Relaxed structures from a DFT study of Mo substituting for Cu at the (101)[010] symmetric tilt grain boundary in θ-CuAl2

They can include metastable forms and reference structures, such as a clean host or a free molecule. Learned potentials proposed many of the starting structures, and made any amorphous part.

A periodic cell (Al64Cu31Mo), relaxed in r2SCAN:
96
Lattice="12.0028 0 0 0 12.0028 0 0 0 9.5995" pbc="T T T"
Al 2.096 0.969 0.003
Al 11.033 2.1 0
Al 0.973 9.904 0
Mo 11.999 0.001 1.197
Cu 3.043 3.04 1.197
Cu 8.959 3.043 1.198
Cu 0.003 6.001 1.196
Cu 6.003 6 1.197
Cu 3.043 8.961 1.197
Cu 8.961 8.961 1.198
Cu 6.004 12.001 1.198
Al 3.989 0.98 2.424
Al 9.903 0.968 2.394
Al 6.96 2.04 2.408
Al 0.968 2.097 2.399
Al 5.06 3.965 2.404
Al 11.015 3.992 2.423
Al 2.043 5.043 2.409
Al 8.036 5.058 2.403
Al 3.97 6.946 2.404
Al 9.962 6.959 2.41
Al 0.986 8.015 2.422
Al 6.943 8.034 2.405
Al 11.035 9.905 2.395
Al 5.045 9.959 2.407
Al 2.097 11.029 2.395
Al 8.011 11.013 2.422
Cu 3.01 2.999 3.594
Cu 9.001 3.008 3.594
Cu -0.001 6.003 3.61
Cu 6.001 6 3.602
Cu 3.005 8.99 3.594
Cu 8.992 8.998 3.596
Cu 6.003 12.001 3.611
Cu 12 -0.001 3.67
Al 2.061 0.972 4.809
Al 8.064 0.958 4.787
Al 5.062 2.06 4.806
Al 11.028 2.062 4.815
Al 0.959 3.937 4.784
Al 6.959 3.961 4.793
Al 3.964 5.034 4.797
Al 9.943 5.059 4.808
Al 2.061 6.942 4.807
Al 8.039 6.962 4.797
Al 5.045 8.044 4.794
Al 11.045 8.063 4.788
Al 0.972 9.94 4.809
Al 6.938 9.938 4.808
Al 3.943 11.043 4.783
Al 9.945 11.025 4.814
Cu 0.001 -0.001 5.998
Cu 6.005 -0.001 5.997
Cu 3.014 3.012 5.998
Cu 8.986 3.013 5.997
Cu 0.001 5.999 5.996
Cu 6.001 6.001 5.997
Cu 3.015 8.989 5.997
Cu 8.988 8.988 5.998
Al 3.943 0.96 7.209
Al 9.942 0.974 7.187
Al 0.971 2.062 7.182
Al 6.937 2.061 7.188
Al 11.043 3.938 7.204
Al 5.043 3.96 7.196
Al 8.04 5.039 7.198
Al 2.063 5.062 7.184
Al 9.943 6.942 7.186
Al 3.961 6.963 7.2
Al 6.964 8.04 7.198
Al 0.961 8.062 7.204
Al 5.064 9.944 7.186
Al 11.031 9.939 7.185
Al 2.062 11.029 7.181
Al 8.065 11.044 7.213
Cu 0.003 0 8.325
Cu 6 0 8.384
Cu 3.003 3.011 8.399
Cu 8.991 3.004 8.399
Cu 0.002 6 8.382
Cu 6.001 6.002 8.392
Cu 3.014 9.002 8.398
Cu 9.004 8.992 8.4
Al 8.011 0.99 9.57
Al 5.049 2.042 9.587
Al 0.986 3.989 9.569
Al 6.941 3.966 9.59
Al 9.963 5.042 9.585
Al 3.97 5.057 9.589
Al 8.036 6.945 9.592
Al 2.042 6.962 9.584
Al 5.062 8.035 9.593
Al 11.02 8.014 9.571
Al 6.958 9.958 9.585
Al 3.991 11.017 9.575
Al 9.902 11.036 9.597

A periodic cell (Al112Cu55Mo), relaxed in r2SCAN with the first 28 atoms held:
168
Lattice="9.0021 -3.8423 0 6.0014 7.6847 0 0 0 26.5595" pbc="T T T"
Cu 6.043 -1.487 0
Al 4.078 0.1 0
Al 10.079 0.101 0
Al 1.006 0.968 0
Al 7.007 0.969 0
Cu 3.042 2.355 0
Cu 9.043 2.356 0
Al 7.079 3.943 0
Al 13.08 3.943 0
Al 4.006 4.811 0
Al 10.007 4.811 0
Cu 6.042 6.198 0
Al 8.067 -1.391 1.569
Al 5.066 2.451 1.569
Al 11.068 2.452 1.569
Al 8.067 6.294 1.569
Cu 8.968 -3.787 1.955
Cu 5.968 0.055 1.955
Cu 11.969 0.055 1.955
Cu 8.968 3.897 1.955
Cu 8.968 -3.787 24.604
Cu 5.968 0.055 24.604
Cu 11.969 0.055 24.604
Cu 8.968 3.897 24.604
Al 8.067 -1.391 24.991
Al 5.066 2.451 24.991
Al 11.068 2.452 24.991
Al 8.067 6.294 24.991
Al 2.096 1.591 2.367
Al 8.1 1.587 2.364
Al 5.096 5.432 2.364
Al 11.103 5.433 2.362
Al 3.968 0.082 3.496
Al 9.965 0.08 3.498
Al 6.964 3.924 3.493
Al 12.966 3.924 3.501
Cu 8.999 -2.256 3.82
Cu 6.001 1.588 3.807
Cu 11.996 1.59 3.807
Cu 9.003 5.433 3.802
Al 6.961 -0.753 4.172
Al 3.96 3.09 4.161
Al 9.955 3.085 4.171
Al 6.957 6.926 4.171
Al 5.045 5.429 5.347
Al 2.053 1.594 5.354
Al 8.046 1.586 5.361
Al 11.049 5.435 5.356
Cu 3.005 -0.759 5.682
Cu 9.007 -0.761 5.7
Cu 6 3.084 5.683
Cu 12.001 3.087 5.687
Al 8.043 -3.103 6.048
Al 5.05 0.743 6.029
Al 11.054 0.741 6.031
Al 8.045 4.584 6.016
Al 6.95 -0.743 7.221
Al 3.957 3.08 7.221
Al 9.953 3.095 7.217
Al 6.967 6.917 7.197
Cu 3.006 0.751 7.547
Cu 9.016 0.749 7.559
Cu 6.006 4.575 7.556
Cu 11.991 4.591 7.567
Al 3.962 -1.591 7.901
Al 9.962 -1.603 7.921
Al 6.97 2.231 7.891
Al 12.958 2.227 7.875
Al 8.037 -3.123 9.07
Al 11.05 0.728 9.101
Al 5.046 0.757 9.078
Al 8.066 4.576 9.066
Cu 9.022 2.239 9.444
Cu 6.023 6.064 9.414
Cu 6.015 -1.591 9.457
Cu 2.991 2.232 9.452
Al 2.057 -0.121 9.716
Al 8.036 -0.088 9.742
Al 5.051 3.729 9.743
Al 11.066 3.747 9.777
Al 3.924 -1.61 10.912
Al 9.91 -1.613 10.906
Al 6.932 2.247 10.915
Al 12.938 2.213 10.87
Cu 6.013 -0.037 11.308
Cu 3.071 3.787 11.305
Cu 9.042 3.779 11.297
Cu 6.059 7.535 11.264
Al 6.906 -2.433 11.686
Al 9.995 1.417 11.675
Al 4.003 1.46 11.653
Al 6.941 5.154 11.669
Mo 8.952 -2.401 13.285
Al 11 -0.933 13.282
Al 4.801 -0.752 13.282
Al 1.988 -0.137 13.284
Al 7.891 -0.096 13.302
Cu 6.004 1.52 13.286
Cu 11.967 1.481 13.282
Al 8.138 2.762 13.283
Al 14.036 2.799 13.282
Al 4.905 3.739 13.285
Al 10.918 3.728 13.294
Cu 8.954 5.28 13.281
Al 6.912 -2.431 14.895
Al 9.993 1.419 14.889
Al 3.997 1.457 14.914
Al 6.945 5.159 14.9
Cu 6.008 -0.033 15.264
Cu 3.068 3.791 15.261
Cu 9.041 3.782 15.268
Cu 6.06 7.535 15.304
Al 6.931 2.256 15.649
Al 3.927 -1.607 15.65
Al 9.901 -1.607 15.656
Al 12.941 2.218 15.693
Al 2.06 -0.124 16.842
Al 8.033 -0.081 16.824
Al 5.047 3.734 16.819
Al 11.069 3.754 16.784
Cu 6.015 -1.586 17.114
Cu 2.987 2.235 17.111
Cu 9.025 2.244 17.121
Cu 6.025 6.066 17.152
Al 8.031 -3.125 17.494
Al 11.052 0.733 17.463
Al 5.038 0.759 17.49
Al 8.062 4.576 17.499
Al 9.957 -1.603 18.641
Al 3.963 -1.589 18.669
Al 6.972 2.234 18.672
Al 12.965 2.233 18.69
Cu 3.001 0.75 19.012
Cu 9.018 0.754 19.003
Cu 6.004 4.574 19.006
Cu 11.99 4.592 18.998
Al 6.953 -0.742 19.348
Al 3.956 3.08 19.341
Al 9.954 3.101 19.347
Al 6.964 6.918 19.367
Al 8.038 -3.098 20.516
Al 5.045 0.744 20.531
Al 11.053 0.745 20.532
Al 8.04 4.588 20.548
Cu 3.003 -0.756 20.883
Cu 9.009 -0.758 20.862
Cu 6.001 3.085 20.881
Cu 12.002 3.088 20.875
Al 2.05 1.596 21.203
Al 8.044 1.585 21.201
Al 5.041 5.428 21.213
Al 11.048 5.436 21.207
Al 6.966 -0.756 22.391
Al 3.962 3.088 22.398
Al 9.959 3.086 22.39
Al 6.961 6.929 22.391
Cu 9.002 -2.255 22.741
Cu 6 1.585 22.752
Cu 11.996 1.591 22.755
Cu 9.003 5.434 22.76
Al 3.966 0.084 23.068
Al 9.963 0.08 23.067
Al 6.964 3.923 23.073
Al 12.967 3.927 23.064
Al 2.095 1.59 24.195
Al 8.1 1.585 24.198
Al 5.097 5.432 24.198
Al 11.104 5.43 24.198

A periodic cell (Al112Cu55Mo), relaxed in r2SCAN with the first 28 atoms held:
168
Lattice="9.0021 -3.8423 0 6.0014 7.6847 0 0 0 26.5595" pbc="T T T"
Cu 6.043 -1.487 0
Al 4.078 0.1 0
Al 10.079 0.101 0
Al 1.006 0.968 0
Al 7.007 0.969 0
Cu 3.042 2.355 0
Cu 9.043 2.356 0
Al 7.079 3.943 0
Al 13.08 3.943 0
Al 4.006 4.811 0
Al 10.007 4.811 0
Cu 6.042 6.198 0
Al 8.067 -1.391 1.569
Al 5.066 2.451 1.569
Al 11.068 2.452 1.569
Al 8.067 6.294 1.569
Cu 8.968 -3.787 1.955
Cu 5.968 0.055 1.955
Cu 11.969 0.055 1.955
Cu 8.968 3.897 1.955
Cu 8.968 -3.787 24.604
Cu 5.968 0.055 24.604
Cu 11.969 0.055 24.604
Cu 8.968 3.897 24.604
Al 8.067 -1.391 24.991
Al 5.066 2.451 24.991
Al 11.068 2.452 24.991
Al 8.067 6.294 24.991
Al 2.104 1.59 2.36
Al 8.1 1.59 2.365
Al 5.109 5.431 2.357
Al 11.101 5.435 2.361
Al 3.97 0.087 3.498
Al 9.973 0.078 3.484
Al 6.965 3.933 3.508
Al 12.974 3.927 3.483
Cu 9.006 -2.249 3.798
Cu 5.998 1.6 3.804
Cu 12.01 1.594 3.789
Cu 9.007 5.429 3.82
Al 6.967 -0.751 4.156
Al 3.96 3.096 4.169
Al 9.963 3.079 4.174
Al 6.97 6.937 4.169
Al 2.055 1.584 5.344
Al 8.041 1.585 5.339
Al 11.069 5.444 5.336
Al 5.061 5.445 5.359
Cu 9.017 -0.765 5.682
Cu 3.013 -0.746 5.686
Cu 5.994 3.102 5.694
Cu 12.027 3.085 5.666
Al 8.06 -3.111 6.018
Al 11.072 0.734 5.996
Al 5.06 0.756 6.036
Al 8.053 4.594 6.07
Al 6.973 -0.76 7.19
Al 3.947 3.108 7.229
Al 9.984 3.068 7.166
Al 6.975 6.937 7.236
Cu 9.031 0.734 7.523
Cu 12.007 4.602 7.535
Cu 3.025 0.758 7.561
Cu 5.999 4.607 7.584
Al 3.989 -1.58 7.866
Al 9.969 -1.629 7.887
Al 6.965 2.236 7.869
Al 12.944 2.266 7.905
Al 8.023 -3.073 9.121
Al 11.068 0.708 9.082
Al 5.069 0.767 9.129
Al 8.046 4.628 9.073
Cu 6.036 -1.559 9.425
Cu 9.031 2.18 9.379
Cu 3.007 2.241 9.459
Cu 5.979 6.124 9.455
Al 8.045 -0.114 9.712
Al 11.102 3.763 9.691
Al 2.011 -0.045 9.758
Al 5.038 3.738 9.753
Al 9.9 -1.567 10.929
Al 3.942 -1.523 10.877
Al 6.939 2.244 10.92
Al 12.924 2.213 10.942
Cu 6.068 -0.06 11.346
Cu 3.05 3.757 11.34
Mo 9.085 3.765 11.303
Cu 6.043 7.634 11.343
Al 6.933 -2.437 11.747
Al 3.935 1.357 11.735
Al 6.979 5.249 11.715
Al 9.926 1.341 11.786
Cu 8.962 -2.372 13.313
Al 4.997 -0.973 13.305
Al 11.003 -0.969 13.308
Cu 5.94 1.445 13.337
Cu 11.993 1.447 13.325
Al 7.962 2.845 13.324
Al 14.029 2.84 13.3
Al 10.904 3.707 13.299
Al 7.917 -0.128 13.445
Al 4.943 3.708 13.389
Cu 8.949 5.36 13.378
Al 1.931 -0.081 13.453
Al 6.876 -2.495 14.844
Al 3.932 1.376 14.915
Al 9.94 1.356 14.896
Al 6.932 5.23 14.921
Cu 6.021 -0.076 15.296
Cu 3.047 3.765 15.285
Cu 9.023 3.767 15.293
Cu 5.989 7.63 15.287
Al 3.896 -1.6 15.673
Al 9.918 -1.602 15.665
Al 6.907 2.238 15.678
Al 12.909 2.239 15.67
Al 2.027 -0.085 16.802
Al 8.036 -0.097 16.811
Al 5.047 3.739 16.821
Al 11.039 3.739 16.809
Cu 5.996 -1.611 17.13
Cu 3 2.244 17.143
Cu 9.003 2.236 17.135
Cu 6 6.086 17.133
Al 8.029 -3.092 17.488
Al 5.042 0.741 17.5
Al 11.043 0.75 17.483
Al 8.039 4.586 17.507
Al 3.96 -1.602 18.681
Al 9.96 -1.596 18.678
Al 6.955 2.242 18.676
Al 12.958 2.24 18.678
Cu 2.995 0.741 19.007
Cu 8.996 0.743 19.01
Cu 5.994 4.591 19.015
Cu 11.999 4.584 19.01
Al 6.951 -0.755 19.345
Al 9.958 3.084 19.349
Al 6.954 6.931 19.347
Al 3.955 3.087 19.355
Al 8.041 -3.1 20.531
Al 5.04 0.742 20.537
Al 11.04 0.745 20.535
Al 8.043 4.583 20.53
Cu 2.995 -0.756 20.879
Cu 8.996 -0.757 20.88
Cu 5.998 3.085 20.884
Cu 11.998 3.085 20.882
Al 2.04 1.588 21.21
Al 8.038 1.588 21.211
Al 5.039 5.43 21.212
Al 11.04 5.432 21.211
Al 6.954 -0.756 22.395
Al 3.954 3.085 22.392
Al 9.956 3.084 22.393
Al 6.955 6.924 22.395
Cu 8.997 -2.255 22.753
Cu 5.995 1.589 22.759
Cu 11.998 1.589 22.757
Cu 8.996 5.43 22.754
Al 3.962 0.08 23.071
Al 9.962 0.08 23.073
Al 6.961 3.925 23.071
Al 12.967 3.92 23.069
Al 2.098 1.585 24.198
Al 8.099 1.587 24.198
Al 5.099 5.43 24.203
Al 11.101 5.431 24.195

A periodic cell (Al112Cu55Mo), relaxed in r2SCAN with the first 28 atoms held:
168
Lattice="9.0021 -3.8423 0 6.0014 7.6847 0 0 0 26.5595" pbc="T T T"
Cu 6.043 -1.487 0
Al 4.078 0.1 0
Al 10.079 0.101 0
Al 1.006 0.968 0
Al 7.007 0.969 0
Cu 3.042 2.355 0
Cu 9.043 2.356 0
Al 7.079 3.943 0
Al 13.08 3.943 0
Al 4.006 4.811 0
Al 10.007 4.811 0
Cu 6.042 6.198 0
Al 8.067 -1.391 1.569
Al 5.066 2.451 1.569
Al 11.068 2.452 1.569
Al 8.067 6.294 1.569
Cu 8.968 -3.787 1.955
Cu 5.968 0.055 1.955
Cu 11.969 0.055 1.955
Cu 8.968 3.897 1.955
Cu 8.968 -3.787 24.604
Cu 5.968 0.055 24.604
Cu 11.969 0.055 24.604
Cu 8.968 3.897 24.604
Al 8.067 -1.391 24.991
Al 5.066 2.451 24.991
Al 11.068 2.452 24.991
Al 8.067 6.294 24.991
Al 2.113 1.579 2.356
Al 8.108 1.584 2.363
Al 5.115 5.424 2.355
Al 11.109 5.429 2.361
Al 3.976 0.078 3.501
Al 9.977 0.076 3.489
Al 6.979 3.921 3.505
Al 12.979 3.919 3.487
Cu 9.022 -2.263 3.807
Cu 6.01 1.588 3.81
Cu 12.022 1.578 3.796
Cu 9.015 5.429 3.812
Al 6.975 -0.763 4.159
Al 3.975 3.082 4.178
Al 9.979 3.08 4.156
Al 6.979 6.92 4.172
Al 8.072 1.577 5.333
Al 11.072 5.418 5.339
Al 2.084 1.575 5.361
Al 5.081 5.42 5.355
Cu 3.03 -0.766 5.697
Cu 9.032 -0.778 5.679
Cu 6.031 3.075 5.7
Cu 12.04 3.062 5.669
Al 8.095 -3.135 6.017
Al 5.084 0.723 6.037
Al 11.089 0.722 6.018
Al 8.079 4.584 6.044
Al 7.002 -0.786 7.215
Al 4.002 3.081 7.238
Al 9.981 3.083 7.159
Al 7.011 6.922 7.255
Cu 9.068 0.751 7.518
Cu 12.065 4.59 7.516
Cu 3.052 0.717 7.587
Cu 6.037 4.586 7.574
Al 4.022 -1.63 7.9
Al 10.024 -1.615 7.871
Al 7.025 2.245 7.888
Al 12.997 2.226 7.89
Al 8.079 -3.105 9.082
Al 5.104 0.732 9.056
Al 8.07 4.561 9.127
Al 11.059 0.76 9.158
Cu 3.118 2.254 9.442
Cu 9.058 2.289 9.435
Cu 6.076 -1.617 9.495
Cu 6.058 6.091 9.463
Al 8.11 0.013 9.626
Al 11.048 3.742 9.581
Al 2.09 -0.125 9.796
Al 5.146 3.729 9.8
Al 10.163 -1.603 10.826
Al 12.969 2.211 10.831
Al 7.088 2.259 10.924
Al 9.923 5.956 10.915
Cu 9.01 -3.816 11.323
Cu 5.98 0.047 11.266
Cu 3.121 3.768 11.363
Al 7.725 -1.57 11.577
Al 10.032 2.445 11.714
Al 6.995 5.309 11.717
Al 3.866 1.342 11.786
Mo 11.929 4.393 11.977
Al 10.579 -0.424 13.204
Cu 11.906 1.661 13.231
Cu 9.066 5.227 13.225
Al 5.12 -1.034 13.272
Al 1.974 -0.166 13.339
Cu 5.918 1.491 13.291
Al 13.986 2.959 13.289
Al 7.819 3.068 13.294
Al 4.849 3.794 13.347
Cu 9.056 -2.336 13.383
Al 7.918 0.053 13.828
Al 10.922 3.742 14.177
Al 3.855 1.43 14.836
Al 7.011 -2.392 14.892
Al 6.873 5.258 14.894
Al 9.847 1.436 15.038
Cu 11.981 0.001 15.2
Cu 5.918 -0.031 15.307
Cu 6.048 7.634 15.284
Cu 8.854 3.821 15.364
Al 9.934 -1.543 15.636
Al 3.847 -1.544 15.652
Al 6.853 2.254 15.692
Al 12.902 2.28 15.701
Al 2.012 -0.052 16.81
Al 8.002 -0.087 16.823
Al 4.983 3.787 16.792
Al 10.967 3.766 16.889
Cu 5.968 -1.587 17.133
Cu 2.973 2.288 17.104
Cu 8.937 2.276 17.208
Cu 5.965 6.116 17.151
Al 8.018 -3.07 17.495
Al 4.991 0.784 17.481
Al 11.001 0.764 17.488
Al 7.995 4.632 17.547
Al 3.939 -1.568 18.681
Al 9.94 -1.571 18.664
Al 6.904 2.242 18.699
Al 12.931 2.262 18.679
Cu 8.961 0.749 19.031
Cu 2.962 0.771 18.999
Cu 5.959 4.603 19.012
Cu 11.969 4.606 19.018
Al 3.934 3.102 19.327
Al 6.936 6.947 19.348
Al 6.918 -0.742 19.365
Al 9.909 3.101 19.405
Al 8.012 -3.086 20.538
Al 11.021 0.748 20.537
Al 5.011 0.766 20.532
Al 8.003 4.615 20.542
Cu 8.978 -0.752 20.886
Cu 2.975 -0.734 20.88
Cu 5.971 3.101 20.885
Cu 11.98 3.091 20.878
Al 2.024 1.608 21.207
Al 8.014 1.595 21.222
Al 5.022 5.446 21.218
Al 11.02 5.447 21.208
Al 6.939 -0.754 22.397
Al 3.936 3.089 22.394
Al 9.941 3.09 22.396
Al 6.942 6.931 22.395
Cu 8.985 -2.252 22.754
Cu 5.982 1.599 22.762
Cu 11.982 1.593 22.757
Cu 8.986 5.44 22.754
Al 3.953 0.09 23.074
Al 9.952 0.082 23.081
Al 6.951 3.932 23.077
Al 12.953 3.925 23.074
Al 2.089 1.589 24.2
Al 8.091 1.592 24.2
Al 5.088 5.437 24.2
Al 11.091 5.436 24.197

A periodic cell (Al112Cu55Mo), relaxed in r2SCAN with the first 28 atoms held:
168
Lattice="9.0021 -3.8423 0 6.0014 7.6847 0 0 0 26.5595" pbc="T T T"
Cu 6.043 -1.487 0
Al 4.078 0.1 0
Al 10.079 0.101 0
Al 1.006 0.968 0
Al 7.007 0.969 0
Cu 3.042 2.355 0
Cu 9.043 2.356 0
Al 7.079 3.943 0
Al 13.08 3.943 0
Al 4.006 4.811 0
Al 10.007 4.811 0
Cu 6.042 6.198 0
Al 8.067 -1.391 1.569
Al 5.066 2.451 1.569
Al 11.068 2.452 1.569
Al 8.067 6.294 1.569
Cu 8.968 -3.787 1.955
Cu 5.968 0.055 1.955
Cu 11.969 0.055 1.955
Cu 8.968 3.897 1.955
Cu 8.968 -3.787 24.604
Cu 5.968 0.055 24.604
Cu 11.969 0.055 24.604
Cu 8.968 3.897 24.604
Al 8.067 -1.391 24.991
Al 5.066 2.451 24.991
Al 11.068 2.452 24.991
Al 8.067 6.294 24.991
Al 2.11 1.58 2.356
Al 8.105 1.585 2.364
Al 5.112 5.425 2.356
Al 11.107 5.43 2.362
Al 3.972 0.078 3.5
Al 9.975 0.076 3.488
Al 6.977 3.922 3.504
Al 12.976 3.918 3.487
Cu 9.017 -2.263 3.807
Cu 6.006 1.588 3.809
Cu 12.019 1.578 3.795
Cu 9.012 5.429 3.812
Al 6.969 -0.764 4.16
Al 3.971 3.082 4.177
Al 9.975 3.079 4.155
Al 6.974 6.919 4.171
Al 8.065 1.578 5.331
Al 11.065 5.42 5.341
Al 2.078 1.577 5.36
Al 5.074 5.421 5.355
Cu 3.022 -0.765 5.697
Cu 9.024 -0.778 5.678
Cu 6.025 3.077 5.698
Cu 12.034 3.063 5.67
Al 8.088 -3.135 6.02
Al 5.074 0.727 6.034
Al 11.079 0.723 6.015
Al 8.073 4.585 6.045
Al 6.99 -0.785 7.212
Al 3.994 3.083 7.232
Al 9.973 3.08 7.157
Al 7.005 6.922 7.26
Cu 9.053 0.747 7.517
Cu 12.055 4.592 7.519
Cu 3.038 0.719 7.585
Cu 6.031 4.588 7.575
Al 4.007 -1.628 7.903
Al 10.005 -1.617 7.87
Al 7.013 2.247 7.884
Al 12.992 2.23 7.89
Al 5.087 0.739 9.044
Al 8.063 -3.104 9.096
Al 11.047 0.765 9.137
Al 8.062 4.56 9.133
Cu 3.096 2.26 9.434
Cu 9.04 2.288 9.426
Cu 6.058 -1.612 9.495
Cu 6.062 6.093 9.466
Al 8.082 0.023 9.632
Al 11.023 3.755 9.583
Al 2.084 -0.109 9.811
Al 5.129 3.734 9.794
Al 10.127 -1.569 10.819
Al 12.98 2.222 10.815
Al 7.076 2.288 10.938
Al 9.903 5.941 10.93
Cu 5.967 0.062 11.246
Cu 9.01 -3.816 11.329
Cu 3.092 3.808 11.333
Al 7.697 -1.569 11.588
Al 10.163 2.253 11.641
Al 7.008 5.276 11.732
Al 3.906 1.38 11.761
Mo 11.932 4.371 11.977
Al 5.136 -1.038 13.259
Al 10.971 -0.822 13.287
Al 1.973 -0.147 13.321
Cu 5.985 1.482 13.281
Cu 11.927 1.583 13.274
Al 8.042 2.914 13.285
Al 13.986 2.939 13.288
Al 4.905 3.774 13.331
Cu 9.061 5.235 13.25
Cu 9.048 -2.323 13.389
Al 7.987 0.002 13.841
Al 10.9 3.685 14.142
Al 6.985 -2.426 14.872
Al 3.911 1.435 14.858
Al 6.893 5.239 14.869
Al 9.893 1.364 15.02
Cu 5.938 -0.039 15.296
Cu 3.031 3.84 15.267
Cu 6.056 7.626 15.28
Cu 8.87 3.823 15.374
Al 3.863 -1.544 15.644
Al 9.914 -1.553 15.687
Al 6.872 2.259 15.653
Al 12.922 2.279 15.711
Al 2.027 -0.057 16.813
Al 7.995 -0.069 16.827
Al 5.019 3.775 16.815
Al 10.982 3.762 16.874
Cu 5.975 -1.589 17.126
Cu 2.985 2.279 17.13
Cu 5.987 6.114 17.15
Cu 8.955 2.266 17.195
Al 8.024 -3.073 17.488
Al 5.007 0.778 17.483
Al 11.014 0.765 17.51
Al 8.009 4.627 17.549
Al 3.948 -1.57 18.682
Al 9.945 -1.576 18.674
Al 6.917 2.243 18.694
Al 12.948 2.267 18.68
Cu 8.968 0.75 19.032
Cu 2.975 0.767 19.008
Cu 5.972 4.602 19.015
Cu 11.977 4.607 19.013
Al 3.943 3.101 19.344
Al 6.948 6.945 19.349
Al 6.923 -0.742 19.363
Al 9.92 3.1 19.395
Al 8.021 -3.089 20.535
Al 11.026 0.75 20.54
Al 5.022 0.762 20.538
Al 8.015 4.61 20.543
Cu 8.983 -0.753 20.886
Cu 2.982 -0.737 20.884
Cu 5.981 3.099 20.886
Cu 11.987 3.092 20.876
Al 2.029 1.605 21.212
Al 8.02 1.594 21.224
Al 5.029 5.444 21.22
Al 11.028 5.445 21.208
Al 6.943 -0.753 22.397
Al 3.941 3.09 22.393
Al 9.948 3.091 22.395
Al 6.946 6.93 22.397
Cu 8.987 -2.252 22.754
Cu 5.986 1.599 22.764
Cu 11.986 1.594 22.757
Cu 8.991 5.439 22.756
Al 3.956 0.089 23.076
Al 9.954 0.082 23.081
Al 6.954 3.933 23.078
Al 12.955 3.925 23.073
Al 2.091 1.589 24.201
Al 8.093 1.592 24.2
Al 5.09 5.436 24.2
Al 11.093 5.435 24.199
